Relaxed structures: amorphous Mo55Ni34Co11

A learned potential made each cell by melting and quenching, and DFT then relaxed it at 0 K.

A cell of the glass, with its volume free (Co10Mo53Ni33), relaxed in r2SCAN:
96
Lattice="10.9015 0 0 0 10.9015 0 0 0 10.9015" pbc="T T T"
Mo 7.979 1.605 0.466
Mo 10.392 5.197 0.457
Mo 4.764 1.091 0.619
Ni 2.067 1.663 0.635
Mo 3.802 3.614 0.566
Mo 2.27 8.37 0.811
Mo 0.895 10.55 0.768
Ni 7.31 8.351 0.979
Ni 10.484 2.589 1.134
Mo 10.366 8.431 1.304
Co 5.755 4.791 1.412
Mo 8.29 3.984 1.461
Ni 4.835 9.449 1.49
Ni 9.633 0.228 1.802
Ni 3.702 6.086 1.776
Mo 1.73 4.036 1.965
Mo 7.016 10.812 1.981
Mo 6.145 2.593 2.256
Mo 8.894 6.443 2.301
Mo 5.983 6.824 2.398
Mo 0.958 6.641 2.587
Mo 2.986 10.579 2.616
Ni 3.39 2.131 2.656
Mo 0.788 1.466 3.02
Ni 10.421 4.175 3.077
Mo 8.746 2.193 3.307
Mo 8.747 9.195 3.298
Mo 3.346 8.105 3.388
Mo 0.609 9.463 3.371
Mo 6.029 9.07 3.588
Mo 5.172 0.86 3.91
Mo 4.64 4.035 3.86
Mo 7.064 4.788 3.916
Ni 2.817 5.694 3.92
Ni 9.884 0.288 4.301
Co 7.723 7.285 4.369
Ni 10.147 7.412 4.4
Mo 2.019 3.257 4.507
Ni 7.512 0.109 4.565
Co 9.157 5.309 4.806
Ni 2.824 1 4.867
Ni 6.784 2.468 4.994
Mo 5.229 6.826 5.018
Co 1.507 7.458 4.982
Ni 10.422 2.749 5.238
Ni 2.186 9.729 5.161
Mo 0.601 5.162 5.275
Ni 4.521 9.755 5.324
Ni 6.71 8.828 6.034
Mo 9.244 9.308 5.956
Mo 0.585 0.556 6.152
Mo 4.451 2.392 6.225
Ni 5.997 4.56 6.159
Mo 3.438 4.988 6.202
Ni 6.032 0.416 6.399
Mo 8.669 1.214 6.402
Ni 3.329 8.025 6.391
Mo 7.724 6.596 6.662
Ni 10.231 6.725 6.695
Mo 8.746 4.029 6.794
Mo 1.881 2.778 7.024
Mo 0.751 8.883 7.091
Ni 1.732 6.436 7.165
Mo 3.168 10.855 7.293
Ni 6.789 2.663 7.441
Mo 4.997 6.565 7.656
Ni 0.139 4.612 7.813
Ni 10.438 2.238 7.935
Ni 7.565 10.036 7.927
Mo 5.103 9.321 7.966
Co 9.947 10.698 8.093
Ni 4.776 3.852 8.191
Ni 9.307 8.313 8.284
Co 6.86 4.873 8.496
Mo 5.487 1.081 8.75
Co 2.6 4.823 8.713
Co 9.094 5.83 8.709
Mo 2.756 8.237 8.849
Mo 1.333 0.439 8.883
Ni 8.081 1.247 8.914
Mo 6.946 7.715 9.102
Mo 0.401 6.767 9.169
Mo 3.264 2.171 9.253
Mo 8.932 3.566 9.614
Ni 0.282 9.136 9.707
Mo 0.996 3.404 9.972
Mo 4.717 5.539 10.046
Co 10.243 1.178 10.198
Ni 3.374 10.4 10.211
Ni 6.221 3.233 10.344
Mo 8.849 9.942 10.312
Mo 6.291 10.218 10.346
Co 9.183 7.406 10.511
Mo 4.72 7.927 10.559
Mo 7.406 5.8 10.783
Mo 2.049 5.883 10.882

A cell of the glass, with its volume free (Co12Mo55Ni34), relaxed in r2SCAN:
101
Lattice="11.086 0 0 0 11.086 0 0 0 11.086" pbc="T T T"
Mo 3.722 7.328 0.101
Co 6.092 0.079 0.226
Co 6.867 2.336 0.204
Mo 4.451 4.133 0.289
Mo 5.947 8.718 0.606
Ni 2.711 1.796 0.75
Mo 10.44 6.964 0.656
Co 1.683 8.617 0.654
Mo 9.224 2.916 0.984
Mo 3.622 10.372 1.048
Ni 6.839 4.631 1.063
Ni 1.246 10.958 1.202
Ni 0.165 4.607 1.271
Ni 7.69 6.88 1.531
Mo 8.322 9.415 1.509
Ni 9.961 0.307 1.615
Mo 4.912 1.72 1.613
Ni 2.588 4.63 1.75
Mo 5.152 6.319 1.849
Mo 0.867 2.368 2.174
Ni 10.816 8.927 2.169
Mo 7.589 0.824 2.292
Ni 9.109 5.034 2.392
Mo 2.172 6.924 2.519
Ni 5.696 10.405 2.555
Ni 4.199 8.464 2.675
Ni 4.912 4.096 2.818
Mo 7.213 3.191 2.92
Ni 2.144 9.511 2.919
Ni 10.97 6.418 3.139
Ni 2.919 0.968 3.183
Mo 9.72 2.148 3.548
Ni 6.912 5.641 3.524
Mo 0.367 11.035 3.542
Mo 6.475 8.209 3.608
Mo 8.929 7.561 3.733
Co 5.341 1.614 3.954
Mo 2.875 3.604 3.975
Mo 9.09 10.163 4.048
Mo 0.116 4.18 4.099
Mo 4.536 6.086 4.598
Mo 0.391 8.523 4.584
Mo 4.438 10.427 4.731
Ni 6.84 10.954 4.656
Ni 1.071 1.799 4.777
Mo 8.707 4.495 4.918
Mo 3.031 8.231 4.991
Ni 7.789 1.937 5.056
Mo 1.761 5.992 5.051
Mo 5.825 3.832 5.242
Ni 2.061 10.605 5.234
Mo 3.48 1.966 5.739
Co 7.489 8.992 5.652
Co 10.378 6.329 5.769
Co 7.478 6.476 5.752
Ni 5.384 7.938 6.043
Ni 10.729 10.781 6.005
Mo 10.073 2.215 6.246
Co 5.873 1.395 6.348
Ni 1.313 3.617 6.269
Ni 3.52 4.535 6.407
Mo 9.664 8.506 6.524
Ni 1.137 7.716 6.855
Mo 8.165 0.221 7.112
Mo 7.613 3.378 7.135
Ni 3.39 6.872 7.07
Mo 5.67 10.175 7.105
Mo 1.558 0.863 7.162
Ni 10.155 4.553 7.228
Co 3.083 9.529 7.326
Mo 5.702 5.672 7.353
Co 5.039 3.128 7.699
Mo 7.398 8 7.842
Ni 4.036 0.815 7.906
Mo 1.461 5.45 8.032
Ni 0.575 9.643 8.064
Ni 2.796 2.891 8.245
Mo 8.411 5.723 8.411
Mo 0.359 2.868 8.459
Mo 10.426 0.569 8.608
Mo 4.905 7.946 8.713
Co 9.274 9.549 8.681
Mo 6.508 1.281 8.882
Mo 10.602 7.2 8.884
Mo 3.763 5.244 9.149
Mo 2.097 8.076 9.231
Mo 8.889 2.992 9.367
Ni 6.915 9.835 9.425
Mo 6.382 3.988 9.57
Mo 2.066 0.331 9.715
Mo 4.37 10.222 9.7
Ni 10.703 4.825 9.905
Ni 4.371 1.989 10.031
Mo 6.339 6.411 10.261
Mo 8.493 0.417 10.497
Mo 1.876 3.683 10.472
Mo 8.524 8.069 10.451
Mo 10.811 9.695 10.658
Co 1.537 6.131 10.828
Mo 0.058 1.659 10.911
Ni 8.66 5.307 10.906

A cell of the glass, with its volume free (Co10Mo54Ni33), relaxed in r2SCAN:
97
Lattice="10.9476 0 0 0 10.9476 0 0 0 10.9476" pbc="T T T"
Co 5.014 7.958 0.039
Co 8.769 2.911 0.14
Ni 3.689 9.932 0.128
Ni 3.109 2.567 0.319
Mo 9.428 6.987 0.529
Mo 6.083 2.882 0.724
Mo 4.911 5.286 0.661
Ni 7.721 5.015 0.969
Mo 10.256 9.853 1.035
Ni 2.373 5.077 1.275
Ni 1.813 9.306 1.315
Mo 7.66 0.724 1.444
Mo 10.331 4.455 1.402
Ni 7.797 9.027 1.457
Mo 4.732 0.74 1.659
Mo 10.303 1.488 1.843
Mo 0.74 7.163 1.8
Mo 1.851 0.789 1.907
Co 5.383 9.278 1.895
Mo 3.564 7.46 1.986
Mo 6.418 6.918 2.227
Ni 1.345 3.168 2.35
Ni 8.323 3.21 2.439
Mo 4.015 3.092 2.575
Co 9.622 8.113 2.711
Co 6.201 4.451 2.816
Mo 8.729 5.664 3.227
Ni 9.065 10.293 3.196
Ni 6.345 2.12 3.272
Ni 1.226 5.461 3.323
Mo 3.33 10.05 3.311
Ni 0.559 9.733 3.431
Mo 3.997 5.493 3.547
Mo 6.515 10.496 3.621
Ni 8.677 1.495 4.001
Mo 10.377 3.837 4.13
Ni 4.403 1.15 4.26
Mo 5.045 8.209 4.33
Mo 7.797 8.183 4.277
Mo 0.48 1.421 4.41
Co 2.421 3.521 4.411
Mo 2.385 7.871 4.396
Ni 6.337 5.941 4.633
Mo 10.541 7.124 4.682
Mo 7.605 3.74 4.904
Ni 5.007 3.449 5.121
Mo 6.65 1.195 5.602
Mo 9.823 10.358 5.551
Mo 1.785 5.617 5.665
Ni 8.39 6.134 5.767
Mo 1.635 10.221 5.81
Mo 2.653 1.684 5.905
Ni 4.351 6.058 5.897
Mo 4.538 10.105 6.025
Ni 7.032 9.779 6.109
Mo 9.455 2.25 6.236
Ni 0.842 3.361 6.228
Ni 6.239 7.477 6.516
Mo 0.695 8.141 6.783
Mo 8.947 8.389 6.906
Co 6.137 4.947 6.993
Mo 10.483 5.537 6.954
Mo 3.473 7.982 6.976
Mo 3.424 4.166 7.108
Ni 4.579 1.797 7.245
Ni 8.49 4.322 7.293
Mo 0.417 1.263 7.636
Mo 6.89 2.541 7.567
Mo 8.474 0.188 7.835
Ni 5.959 0.044 8.036
Mo 3.012 10.813 8.033
Mo 1.853 6.294 8.249
Mo 7.932 6.516 8.308
Ni 6.836 8.795 8.407
Co 0.651 3.898 8.498
Mo 10.773 9.86 8.567
Ni 2.545 2.27 8.734
Ni 9.331 2.626 8.76
Mo 4.926 6.297 8.769
Ni 10.32 7.177 8.84
Ni 2.086 8.858 8.929
Ni 4.566 9.066 8.942
Mo 4.927 3.504 9.215
Mo 7.241 4.392 9.566
Ni 9.634 4.882 9.639
Ni 7.165 1.54 9.764
Mo 2.726 4.564 9.842
Mo 4.56 0.974 9.893
Co 8.77 8.955 9.882
Mo 9.593 0.662 10.206
Mo 1.461 0.297 10.355
Ni 0.644 5.795 10.541
Mo 7.03 7.093 10.531
Mo 2.794 7.208 10.504
Co 0.459 8.341 10.51
Mo 6.474 10.146 10.531
Mo 0.538 2.748 10.636

A cell of the glass, with its volume free (Co12Mo56Ni35), relaxed in r2SCAN:
103
Lattice="11.1463 0 0 0 11.1463 0 0 0 11.1463" pbc="T T T"
Mo 2.848 0.89 0.413
Mo 7.785 2.902 0.447
Mo 2.669 7.485 0.447
Co 8.959 5.277 0.61
Mo 6.673 5.773 0.614
Ni 3.32 3.31 0.667
Mo 1.745 9.813 0.85
Ni 9.336 7.677 0.866
Mo 4.178 5.501 1.054
Co 8.929 0.66 1.198
Mo 0.179 0.792 1.229
Ni 10.302 9.736 1.296
Mo 10.183 3.256 1.472
Ni 5.677 3.535 1.521
Mo 5.114 7.966 1.463
Ni 5.051 10.656 1.629
Mo 1.45 5.106 1.791
Ni 6.638 1.203 1.898
Mo 7.726 9.777 1.862
Ni 0.812 7.699 1.984
Ni 4.237 1.758 2.377
Ni 1.645 2.667 2.39
Mo 10.276 5.896 2.654
Mo 7.744 7.045 2.679
Ni 2.36 0.396 2.837
Ni 7.954 4.373 2.788
Mo 3.205 9.179 2.876
Co 3.088 6.663 3.038
Ni 8.691 1.974 3.17
Ni 0.672 9.948 3.181
Mo 3.649 3.973 3.308
Mo 5.644 5.625 3.328
Ni 10.088 8.311 3.308
Ni 9.508 10.742 3.439
Mo 5.966 9.11 3.605
Mo 0.112 1.298 3.814
Mo 6.224 2.673 3.891
Co 10.359 3.761 3.925
Ni 7.196 0.186 4.036
Mo 4.681 0.164 4.245
Mo 1.427 4.634 4.494
Mo 1.338 7.73 4.505
Ni 8.845 5.765 4.82
Mo 8.356 8.778 4.831
Mo 2.782 1.861 4.881
Ni 2.269 10.387 5.018
Co 6.224 7.21 5.111
Mo 8.518 3.219 5.293
Mo 4.102 8.618 5.305
Ni 6.748 4.839 5.4
Mo 3.748 5.998 5.463
Mo 10.959 9.971 5.598
Ni 4.69 3.625 5.67
Mo 8.882 0.358 5.816
Mo 10.406 7.3 5.906
Co 11.115 1.849 6.031
Mo 6.446 9.881 6.299
Mo 6.524 1.563 6.367
Co 4.107 0.182 6.549
Mo 10.666 4.266 6.647
Mo 2.111 3.441 6.727
Ni 1.391 6.05 6.671
Mo 7.755 7.047 6.939
Mo 2.148 8.44 6.926
Mo 1.683 0.285 7.252
Ni 5.222 7.278 7.274
Ni 8.956 9.207 7.348
Ni 9.092 2.307 7.54
Co 8.434 4.781 7.46
Mo 5.939 4.752 7.638
Mo 4.575 2.434 7.823
Co 10.355 0.155 7.866
Ni 4.368 9.422 7.908
Mo 3.463 5.301 8.025
Ni 7.998 0.134 8.191
Ni 10.517 6.344 8.195
Mo 0.036 8.969 8.279
Co 0.315 2.326 8.367
Ni 5.687 0.171 8.51
Co 0.94 4.665 8.728
Mo 6.832 8.991 8.762
Ni 3.463 0.416 9.049
Mo 7.035 2.364 9.02
Ni 1.62 6.956 9.082
Mo 2.688 2.768 9.323
Ni 6.43 6.592 9.305
Mo 2.346 9.374 9.46
Mo 9.819 3.996 9.583
Mo 4.221 7.358 9.592
Ni 7.53 4.657 9.724
Mo 8.897 7.113 9.667
Mo 0.83 0.316 9.81
Mo 9.506 1.43 10.034
Ni 5.072 4.235 10.076
Mo 9.268 9.823 10.089
Ni 2.559 5.124 10.43
Mo 4.651 9.81 10.534
Co 0.17 8.398 10.645
Mo 7.065 11.118 10.679
Mo 5.147 1.713 10.779
Mo 0.874 3.046 10.936
Mo 0.072 5.976 10.983
Ni 7.079 8.313 11.121

A cell of the glass, with its volume free (Co10Mo54Ni33), relaxed in r2SCAN:
97
Lattice="10.9478 0 0 0 10.9478 0 0 0 10.9478" pbc="T T T"
Mo 0.89 10.6 0.175
Ni 4.567 2.235 0.603
Mo 0.34 8.08 0.593
Ni 8.883 8.398 0.633
Ni 3.594 10.833 0.573
Mo 8.176 6.081 0.714
Co 6.561 7.893 0.817
Ni 2.789 8.607 0.881
Mo 6.064 4.317 0.951
Mo 4.45 6.683 1.046
Mo 9.037 3.226 1.13
Ni 2.265 1.738 1.224
Ni 5.811 0.237 1.294
Ni 1.976 6.346 1.349
Mo 1.052 3.932 1.397
Ni 10.51 5.807 1.772
Ni 8.149 0.747 1.897
Ni 10.04 9.823 2.218
Mo 10.748 1.394 2.263
Mo 3.912 4.233 2.439
Mo 7.453 9.348 2.402
Mo 1.869 10.289 2.534
Mo 6.333 2.46 2.561
Mo 4.67 9.355 2.691
Ni 3.963 0.948 2.836
Ni 8.994 7.341 2.796
Mo 8.246 4.944 3.029
Mo 6.088 6.636 3.12
Mo 3.346 7.249 3.255
Mo 0.556 7.816 3.345
Ni 2.03 2.522 3.433
Mo 1.697 5.211 3.538
Co 6.244 0.327 3.686
Ni 8.643 2.377 3.672
Mo 10.574 3.778 3.775
Mo 8.705 0.06 4.292
Ni 6.188 4.361 4.28
Co 6.553 8.977 4.534
Mo 0.131 10.346 4.616
Mo 4.397 2.529 4.668
Ni 4.098 5.201 4.842
Mo 2.524 9.282 4.826
Mo 8.998 8.507 4.888
Ni 0.237 1.814 4.967
Mo 10.223 6.044 4.964
Co 7.489 6.521 5.144
Co 2.453 0.987 5.293
Co 6.864 2.084 5.266
Mo 4.697 10.543 5.349
Mo 2.129 6.563 5.602
Mo 4.886 7.585 5.591
Mo 1.98 3.742 5.698
Mo 8.276 4.105 5.651
Ni 0.326 8.22 6.094
Co 7.13 10.815 6.163
Mo 9.34 1.452 6.434
Ni 5.433 3.805 6.53
Ni 10.67 3.707 6.553
Ni 7.082 8.424 6.854
Co 1.148 10.368 6.899
Mo 9.502 9.843 7.041
Ni 5.364 1.321 7.081
Ni 9.177 7.281 7.194
Mo 2.75 8.286 7.237
Ni 1.129 1.812 7.302
Ni 3.428 2.642 7.261
Mo 6.567 5.837 7.29
Ni 3.253 0.243 7.443
Mo 3.689 5.349 7.63
Mo 0.535 6.064 7.709
Ni 5.364 9.92 7.714
Mo 7.255 2.637 7.81
Ni 9.135 5.011 7.763
Ni 5.021 7.691 8.139
Mo 7.723 0.104 8.597
Mo 1.641 3.939 8.639
Mo 10.83 0.316 8.779
Mo 0.497 8.442 8.771
Mo 9.467 2.619 8.913
Mo 5.037 3.394 9.146
Mo 7.441 7.936 9.27
Mo 2.753 9.754 9.363
Mo 5.181 0.65 9.541
Mo 2.748 1.596 9.632
Mo 7.692 4.597 9.636
Ni 9.618 6.885 9.612
Mo 2.951 7.009 9.678
Ni 9.448 9.452 9.687
Mo 5.545 6.001 9.817
Ni 10.122 4.615 10.312
Co 0.898 5.977 10.271
Mo 0.445 2.342 10.529
Mo 4.997 9.011 10.474
Mo 7.133 1.974 10.708
Mo 3.162 4.313 10.735
Ni 7.32 10.095 10.831
Co 9.396 0.646 10.884

A cell of the glass, with its volume free (Co12Mo56Ni35), relaxed in r2SCAN:
103
Lattice="11.1533 0 0 0 11.1533 0 0 0 11.1533" pbc="T T T"
Ni 6.872 1.138 0.048
Mo 8.1 6.957 0.245
Mo 7.018 9.794 0.154
Mo 4.318 0.932 0.348
Ni 3.142 5.163 0.348
Mo 1.444 1.745 0.407
Mo 2.285 9.713 0.562
Mo 9.77 8.986 0.699
Ni 10.565 6.306 0.793
Ni 6.973 4.845 1.031
Mo 5.729 7.277 1.216
Co 8.169 2.826 1.275
Co 4.662 9.502 1.354
Ni 3.297 2.972 1.54
Mo 0.979 4.188 1.452
Mo 0.068 11.068 1.662
Ni 3.15 7.23 1.766
Ni 5.95 2.47 1.864
Mo 8.578 0.469 2.001
Ni 10.481 2.436 2.035
Mo 0.792 8.201 2.017
Mo 4.835 4.832 2.241
Mo 9.308 4.741 2.293
Ni 3.054 0.324 2.412
Mo 7.643 9.025 2.399
Mo 5.887 0.14 2.466
Ni 9.42 7.325 2.662
Ni 0.353 5.999 3.032
Ni 3.412 9.285 3.271
Ni 9.868 9.696 3.327
Mo 1.607 2.011 3.354
Ni 6.892 4.039 3.391
Mo 7.084 6.383 3.393
Mo 2.598 4.914 3.495
Ni 8.714 2.58 3.691
Mo 4.276 2.359 3.768
Co 1.194 10.026 3.777
Mo 4.474 6.887 3.862
Co 5.869 8.857 3.919
Ni 0.017 3.761 4.018
Mo 10.481 1 4.096
Ni 2.114 7.429 4.079
Ni 9.546 5.797 4.482
Mo 7.791 10.87 4.577
Mo 10.911 7.933 4.748
Mo 4.968 11.03 4.789
Mo 6.647 2.206 4.901
Mo 8.269 8.162 5.147
Mo 2.438 0.418 5.289
Co 5.004 4.425 5.275
Mo 0.865 5.664 5.543
Ni 3.965 8.745 5.538
Mo 2.562 3.337 5.594
Co 5.895 7.084 5.772
Mo 10.542 10.315 5.782
Mo 9.655 3.674 5.935
Mo 7.504 5.173 5.869
Ni 4.596 2.023 6.331
Ni 6.167 9.399 6.32
Mo 0.33 1.891 6.41
Mo 3.231 6.211 6.394
Mo 8.678 1.396 6.463
Mo 1.813 8.549 6.468
Ni 6.39 0.567 6.89
Mo 9.878 6.084 7
Co 8.355 10.024 7.05
Ni 6.824 3.077 7.416
Mo 3.966 10.71 7.425
Mo 10.32 8.54 7.531
Ni 2.644 1.822 7.677
Co 3.95 3.883 7.673
Mo 1.329 4.236 7.741
Mo 7.587 7.585 7.668
Mo 5.682 5.49 7.799
Mo 1.225 10.87 7.786
Mo 4.587 8.037 7.949
Ni 0.991 6.74 8.232
Mo 9.964 0.197 8.442
Mo 9.617 3.187 8.45
Ni 6.558 10.078 8.638
Ni 7.951 5.188 8.692
Ni 7.729 1.149 8.909
Mo 5.082 1.647 8.952
Mo 2.281 8.875 9.026
Co 0.665 1.974 9.063
Ni 3.129 5.859 9.062
Mo 9.861 6.603 9.508
Ni 8.646 8.952 9.49
Co 2.701 0.463 9.699
Ni 6.319 7.918 9.791
Co 11.147 8.751 9.849
Mo 2.922 3.178 9.866
Mo 7.156 3.284 10.001
Mo 4.608 9.98 10.04
Mo 0.517 4.498 10.154
Mo 5.434 5.669 10.258
Ni 0.42 10.991 10.32
Ni 3.916 7.64 10.656
Co 9.055 11.052 10.698
Mo 9.925 2.07 10.81
Ni 9.085 4.594 10.848
Mo 1.513 6.963 10.842
Ni 5.057 3.44 11.118
